Relaxed structures: F-43m BAs(110) on F-43m GaP(110)

4 cells of BAs(110) on 3 of GaP(110), with [1-10] along [1-1-2]; the film is strained by −1.6% and −1.6% in the plane and +0.6% along its normal. The learned potential PET-MAD placed the film on the substrate, for up to three pairs of terminations. DFT then relaxed up to 6 Å on each side of the interface, with the rest of the substrate held and the rest of the film rigid, and the same atoms of each slab alone.

The interface (56 As, 56 B, 30 Ga and 30 P atoms), relaxed in r2SCAN+rVV10:
172
Lattice="3.8427 5.4344 0 -7.6854 5.4344 0 0 0 56" pbc="T T F"
P -0.006 1.202 7.201
P -3.849 6.637 7.201
P -0.006 6.637 7.201
Ga -1.927 2.338 7.801
Ga -5.77 7.773 7.801
Ga -1.927 7.773 7.801
Ga 0 0.001 9.25
Ga -3.843 5.435 9.25
Ga -0.001 5.435 9.25
P -5.766 4.078 9.336
P -1.923 4.078 9.336
P 1.919 4.078 9.336
P -0.001 1.336 11.227
P -3.843 6.77 11.227
P -0.001 6.77 11.227
Ga -1.92 2.704 11.265
Ga -5.763 8.138 11.265
Ga -1.92 8.138 11.265
Ga 0 0 13.163
P -5.764 4.076 13.163
P -1.921 4.076 13.163
P 1.921 4.076 13.163
Ga -3.843 5.434 13.163
Ga 0 5.434 13.163
P 0 1.359 15.085
Ga -1.921 2.717 15.085
Ga 1.921 2.717 15.085
P -3.843 6.793 15.085
P 0 6.793 15.085
Ga -1.921 8.152 15.085
Ga 0 0 17.006
P -5.764 4.076 17.006
P -1.921 4.076 17.006
P 1.921 4.076 17.006
Ga -3.843 5.434 17.006
Ga 0 5.434 17.006
P 0 1.359 18.927
Ga -1.921 2.717 18.927
Ga 1.921 2.717 18.927
P -3.843 6.793 18.927
P 0 6.793 18.927
Ga -1.921 8.152 18.927
P 1.911 4.105 20.805
Ga -3.823 5.362 20.794
P -1.933 9.505 20.84
Ga -3.85 10.852 20.792
P -1.894 4.052 20.929
Ga -0.009 5.475 20.915
P 0.021 1.399 22.63
Ga -5.699 8.072 22.615
P -3.787 6.747 22.663
Ga -1.904 8.156 22.76
P 0.008 6.852 22.869
Ga -1.883 2.74 22.95
P 1.846 4.152 24.331
Ga 3.763 5.43 24.433
P -2.096 9.512 24.642
Ga -4.501 5.937 24.682
P -1.545 3.855 25.107
Ga -0.011 5.923 25.051
B -1.777 8.781 26.44
As -0.367 1.136 26.549
B -0.374 3.158 26.544
As -1.885 6.76 26.543
As 1.567 3.894 26.591
As -3.63 3.998 26.649
B 1.504 5.945 26.638
B -3.791 6.043 26.586
As -2.937 9.395 28.136
B -6.894 5.981 28.191
As -4.926 6.641 28.187
B -4.893 8.665 28.154
As -1.068 3.951 28.338
B -1.108 6.024 28.318
B -2.943 3.259 28.385
As 0.802 6.662 28.367
As -0.093 1.22 29.94
As 1.859 3.936 29.925
B -4.002 5.999 29.939
B -2.064 8.71 29.916
B -0.069 3.264 29.97
As -3.985 3.963 29.978
B 1.824 5.976 29.981
As -2.076 6.669 29.969
B -3.001 3.271 31.648
As -1.071 3.945 31.648
B -6.844 5.988 31.648
B -1.08 5.988 31.648
As -4.914 6.662 31.648
As 0.85 6.662 31.648
B -4.923 8.705 31.648
As -2.992 9.379 31.648
As -0.11 1.228 33.348
B -0.119 3.271 33.349
As -3.953 3.945 33.348
As 1.811 3.945 33.348
B -3.962 5.988 33.349
B 1.802 5.988 33.349
As -2.032 6.662 33.348
B -2.041 8.705 33.349
B -3.001 3.271 35.049
As -1.071 3.945 35.048
B -6.844 5.988 35.049
B -1.08 5.988 35.049
As -4.914 6.662 35.048
As 0.85 6.662 35.048
B -4.923 8.705 35.049
As -2.992 9.379 35.048
As -0.11 1.228 36.748
B -0.119 3.271 36.749
As -3.953 3.945 36.748
As 1.811 3.945 36.748
B -3.962 5.988 36.749
B 1.802 5.988 36.749
As -2.032 6.662 36.748
B -2.041 8.705 36.749
B -3.001 3.271 38.449
As -1.071 3.945 38.448
B -6.844 5.988 38.449
B -1.08 5.988 38.449
As -4.914 6.662 38.448
As 0.85 6.662 38.448
B -4.923 8.705 38.449
As -2.992 9.379 38.448
As -0.11 1.228 40.149
B -0.119 3.271 40.149
As -3.953 3.945 40.149
As 1.811 3.945 40.149
B -3.962 5.988 40.149
B 1.802 5.988 40.149
As -2.032 6.662 40.149
B -2.041 8.705 40.149
B -3.001 3.271 41.849
As -1.071 3.945 41.849
B -6.844 5.988 41.849
B -1.08 5.988 41.849
As -4.914 6.662 41.849
As 0.85 6.662 41.849
B -4.923 8.705 41.849
As -2.992 9.379 41.849
As -0.11 1.228 43.549
B -0.119 3.271 43.55
As -3.953 3.945 43.549
As 1.811 3.945 43.549
B -3.962 5.988 43.55
B 1.802 5.988 43.55
As -2.032 6.662 43.549
B -2.041 8.705 43.55
B -2.996 3.272 45.23
As -1.064 3.946 45.25
B -6.839 5.989 45.23
B -1.075 5.989 45.23
As -4.907 6.663 45.25
As 0.857 6.663 45.25
B -4.917 8.706 45.23
As -2.986 9.38 45.25
As -0.118 1.238 46.942
As -3.96 3.955 46.942
As 1.804 3.955 46.942
As -2.039 6.672 46.942
B -0.114 3.272 46.965
B -3.957 5.989 46.965
B 1.807 5.989 46.965
B -2.035 8.706 46.965
B -2.766 3.105 48.281
B -6.609 5.822 48.281
B -0.845 5.822 48.281
B -4.688 8.539 48.281
As -0.988 3.888 48.828
As -4.831 6.605 48.828
As 0.933 6.605 48.828
As -2.91 9.322 48.828

The strained slab of F-43m BAs(110) alone (56 As and 56 B atoms), relaxed in r2SCAN+rVV10:
112
Lattice="3.8427 5.4344 0 -7.6854 5.4344 0 0 0 35.84" pbc="T T F"
As -0.002 1.148 6.676
As -3.844 3.865 6.676
As 1.92 3.865 6.676
As -1.922 6.582 6.675
B 0.141 3.085 7.23
B -3.701 5.802 7.231
B 2.062 5.802 7.23
B -1.781 8.519 7.229
B -2.983 3.257 8.556
As -1.064 3.937 8.573
B -6.826 5.974 8.556
B -1.062 5.973 8.555
As -4.907 6.654 8.572
As 0.857 6.655 8.572
B -4.904 8.691 8.556
As -2.985 9.372 8.572
As -0.093 1.212 10.26
B -0.098 3.254 10.286
As -3.936 3.929 10.26
As 1.829 3.929 10.26
B -3.941 5.971 10.286
B 1.823 5.971 10.286
As -2.014 6.647 10.26
B -2.02 8.689 10.286
B -2.988 3.259 11.969
As -1.058 3.933 11.968
B -6.831 5.976 11.969
B -1.067 5.976 11.969
As -4.901 6.651 11.968
As 0.864 6.65 11.968
B -4.909 8.693 11.969
As -2.979 9.368 11.968
As -0.097 1.216 13.668
B -0.106 3.259 13.669
As -3.94 3.933 13.668
As 1.824 3.933 13.668
B -3.949 5.976 13.669
B 1.815 5.976 13.669
As -2.018 6.651 13.668
B -2.027 8.694 13.669
B -2.988 3.259 15.369
As -1.058 3.933 15.368
B -6.831 5.976 15.369
B -1.067 5.976 15.369
As -4.901 6.651 15.368
As 0.864 6.65 15.368
B -4.909 8.693 15.369
As -2.979 9.368 15.368
As -0.097 1.216 17.069
B -0.106 3.259 17.069
As -3.94 3.933 17.069
As 1.824 3.933 17.069
B -3.949 5.976 17.069
B 1.815 5.976 17.069
As -2.018 6.651 17.069
B -2.027 8.694 17.069
B -2.988 3.259 18.77
As -1.058 3.933 18.769
B -6.831 5.976 18.77
B -1.067 5.976 18.77
As -4.901 6.651 18.769
As 0.864 6.65 18.769
B -4.909 8.693 18.77
As -2.979 9.368 18.769
As -0.097 1.216 20.469
B -0.106 3.259 20.47
As -3.94 3.933 20.469
As 1.824 3.933 20.469
B -3.949 5.976 20.47
B 1.815 5.976 20.47
As -2.018 6.651 20.469
B -2.027 8.694 20.47
B -2.988 3.259 22.17
As -1.058 3.933 22.169
B -6.831 5.976 22.17
B -1.067 5.976 22.17
As -4.901 6.651 22.169
As 0.864 6.65 22.169
B -4.909 8.693 22.17
As -2.979 9.368 22.169
As -0.097 1.216 23.869
B -0.106 3.259 23.87
As -3.94 3.933 23.869
As 1.824 3.933 23.869
B -3.949 5.976 23.87
B 1.815 5.976 23.87
As -2.018 6.651 23.869
B -2.027 8.694 23.87
B -2.982 3.26 25.55
B -6.825 5.977 25.55
B -1.061 5.977 25.55
B -4.904 8.695 25.55
As -1.051 3.934 25.57
As -4.894 6.651 25.57
As 0.87 6.651 25.57
As -2.972 9.369 25.57
As -0.104 1.226 27.262
B -0.101 3.26 27.285
As -3.947 3.943 27.262
As 1.817 3.943 27.262
B -3.944 5.977 27.285
B 1.821 5.977 27.285
As -2.026 6.661 27.262
B -2.022 8.695 27.285
B -2.753 3.093 28.601
B -6.596 5.81 28.601
B -0.832 5.81 28.601
B -4.674 8.527 28.601
As -0.975 3.876 29.148
As -4.818 6.593 29.148
As 0.946 6.593 29.148
As -2.896 9.31 29.148
